Relaxed crystal structures

AgMn2O4 (Imma), relaxed in r2SCAN+U:
{"group": "Imma", "cell": {"a": 5.866, "b": 5.976, "c": 9.237}, "sites": [["Ag", "4e", 0, 0.25, 0.882], ["Mn", "4b", 0, 0, 0.5], ["Mn", "4c", 0.25, 0.25, 0.25], ["O", "8h", 0, 0.4568, 0.2575], ["O", "8i", 0.2137, 0.25, 0.4616]]}

CuMn2O4 (I41/a), relaxed in r2SCAN+U:
{"group": "I4_1/a", "origin": 2, "cell": {"a": 6.014, "c": 8.144}, "sites": [["Cu", "4a", 0, 0.25, 0.125], ["Mn", "8d", 0, 0, 0.5], ["O", "16f", 0.0127, 0.9783, 0.2632]]}

CdMn2O4 (I41/a), relaxed in r2SCAN+U:
{"group": "I4_1/a", "origin": 2, "cell": {"a": 6.287, "c": 8.473}, "sites": [["Cd", "4a", 0, 0.25, 0.125], ["Mn", "8d", 0, 0, 0.5], ["O", "16f", 0.0394, 0.9717, 0.2736]]}

HgMn2O4 (I41/a), relaxed in r2SCAN+U:
{"group": "I4_1/a", "origin": 2, "cell": {"a": 6.375, "c": 8.462}, "sites": [["Hg", "4a", 0, 0.25, 0.125], ["Mn", "8d", 0, 0, 0.5], ["O", "16f", 0.038, 0.9648, 0.2736]]}
